Relaxed surfaces of Cu2BeSnTe4 (I-42m)

Miller indices refer to the conventional cell with roughly a = 6.0 Å, c = 11.9 Å. A slab's termination, or an adsorbate's site, needn't be the most stable one. Unless it was free, the lattice is the bulk crystal's, which may come from another functional.

A (001) slab (2 Be, 4 Cu, 2 Sn and 8 Te atoms), relaxed in r2SCAN+rVV10:
16
Lattice="5.9559 0 0 0 5.9559 0 0 0 26.2824" pbc="T T F"
Cu 0 2.978 8.312
Te 4.13 1.451 8.524
Te 1.826 4.505 8.524
Sn 0 0 10.117
Be 2.978 2.978 10.127
Te 1.61 1.659 11.723
Te 4.346 4.297 11.723
Cu 2.978 0 13.082
Cu 0 2.978 13.2
Te 4.588 1.319 14.559
Te 1.368 4.637 14.559
Be 0 0 16.155
Sn 2.978 2.978 16.165
Te 1.152 1.527 17.759
Te 4.804 4.429 17.759
Cu 2.978 0 17.97

A (001) slab with H added as an adsorbate (4 Be, 8 Cu, 1 H, 4 Sn and 16 Te atoms), relaxed in r2SCAN+rVV10 with the first 18 atoms held:
33
Lattice="5.9559 5.9559 0 -5.9559 5.9559 0 0 0 26.2824" pbc="T T F"
Cu 0 2.978 7.062
Cu 0 8.934 7.062
Te -4.13 4.505 7.274
Te 1.826 4.505 7.274
Te -1.826 7.407 7.274
Te 4.13 7.407 7.274
Sn 0 0 8.867
Be -2.978 2.978 8.877
Be 2.978 2.978 8.877
Sn 0 5.956 8.867
Te 1.61 1.659 10.473
Te -1.61 4.297 10.473
Te 1.61 7.615 10.473
Te -1.61 10.253 10.473
Cu -2.978 5.956 11.832
Cu 2.978 5.956 11.832
Cu 0 2.978 11.95
Cu 0 8.934 11.95
Te -4.572 4.644 13.338
Te 1.253 4.736 13.298
Te -1.329 7.243 13.318
Te 4.684 7.195 13.294
Sn 3.119 3.222 14.798
Sn 2.903 8.708 14.904
Be 0.019 0.051 14.974
Be -0.098 5.903 14.956
Cu -3.506 5.732 15.475
Te 1.148 1.795 16.493
Te -1.489 4.526 16.483
Te 1.017 7.364 16.587
Te -1.052 10.521 16.626
Cu 2.963 5.971 16.715
H -3.478 6.596 16.883

A (001) slab (4 Be, 8 Cu, 4 Sn and 16 Te atoms), relaxed in r2SCAN+rVV10 with the first 18 atoms held:
32
Lattice="5.9559 5.9559 0 -5.9559 5.9559 0 0 0 26.2824" pbc="T T F"
Cu 0 2.978 7.062
Cu 0 8.934 7.062
Te -4.13 4.505 7.274
Te 1.826 4.505 7.274
Te -1.826 7.407 7.274
Te 4.13 7.407 7.274
Sn 0 0 8.867
Be -2.978 2.978 8.877
Be 2.978 2.978 8.877
Sn 0 5.956 8.867
Te 1.61 1.659 10.473
Te -1.61 4.297 10.473
Te 1.61 7.615 10.473
Te -1.61 10.253 10.473
Cu -2.978 5.956 11.832
Cu 2.978 5.956 11.832
Cu 0 2.978 11.95
Cu 0 8.934 11.95
Te 1.378 4.598 13.32
Te -4.614 4.682 13.3
Te -1.369 7.304 13.321
Te 4.594 7.25 13.304
Sn -2.985 2.986 14.887
Be 0.008 5.951 14.884
Be -5.946 5.948 15.038
Sn -2.97 8.931 14.996
Cu 3.697 6.225 15.64
Cu -3.651 5.68 15.665
Te -1.453 4.7 16.458
Te 1.488 7.19 16.456
Te 1.069 1.658 16.588
Te -1.054 10.238 16.595

A (001) slab (4 Be, 8 Cu, 4 Sn and 16 Te atoms), relaxed in HSE06+D4 with the first 18 atoms held:
32
Lattice="5.9559 5.9559 0 -5.9559 5.9559 0 0 0 26.2824" pbc="T T F"
Cu 0 2.978 7.062
Cu 0 8.934 7.062
Te -4.13 4.505 7.274
Te 1.826 4.505 7.274
Te -1.826 7.407 7.274
Te 4.13 7.407 7.274
Sn 0 0 8.867
Be -2.978 2.978 8.877
Be 2.978 2.978 8.877
Sn 0 5.956 8.867
Te 1.61 1.659 10.473
Te -1.61 4.297 10.473
Te 1.61 7.615 10.473
Te -1.61 10.253 10.473
Cu -2.978 5.956 11.832
Cu 2.978 5.956 11.832
Cu 0 2.978 11.95
Cu 0 8.934 11.95
Te -4.586 4.64 13.316
Te 1.37 4.64 13.316
Te -1.37 7.272 13.316
Te 4.586 7.272 13.316
Be 0 0 14.877
Sn -2.978 2.978 14.86
Sn 2.978 2.978 14.86
Be 0 5.956 14.877
Te 1.158 1.547 16.432
Te -1.158 4.409 16.432
Te 1.158 7.503 16.432
Te -1.158 10.365 16.432
Cu -2.978 5.956 16.703
Cu 2.978 5.956 16.703

A (001) slab with H added as an adsorbate (4 Be, 8 Cu, 1 H, 4 Sn and 16 Te atoms, net moment 1 μB), relaxed in HSE06+D4 with the first 18 atoms held:
33
Lattice="5.9559 5.9559 0 -5.9559 5.9559 0 0 0 26.2824" pbc="T T F"
Cu 0 2.978 7.062
Cu 0 8.934 7.062
Te -4.13 4.505 7.274
Te 1.826 4.505 7.274
Te -1.826 7.407 7.274
Te 4.13 7.407 7.274
Sn 0 0 8.867
Be -2.978 2.978 8.877
Be 2.978 2.978 8.877
Sn 0 5.956 8.867
Te 1.61 1.659 10.473
Te -1.61 4.297 10.473
Te 1.61 7.615 10.473
Te -1.61 10.253 10.473
Cu -2.978 5.956 11.832
Cu 2.978 5.956 11.832
Cu 0 2.978 11.95
Cu 0 8.934 11.95
Te 1.228 4.707 13.214
Te -4.559 4.638 13.367
Te 4.655 7.194 13.356
Te -1.396 7.366 13.388
Sn 3.032 3.287 14.821
Sn -2.896 2.971 14.874
Be -0.01 5.991 14.873
Be -5.63 6.169 15.032
Cu 3.904 5.72 15.514
Te 1.759 6.967 16.35
Te 1.268 1.953 16.449
Cu -3.68 5.633 16.444
Te -1.388 4.645 16.458
Te -0.198 10.45 16.843
H 5.447 5.526 18.116
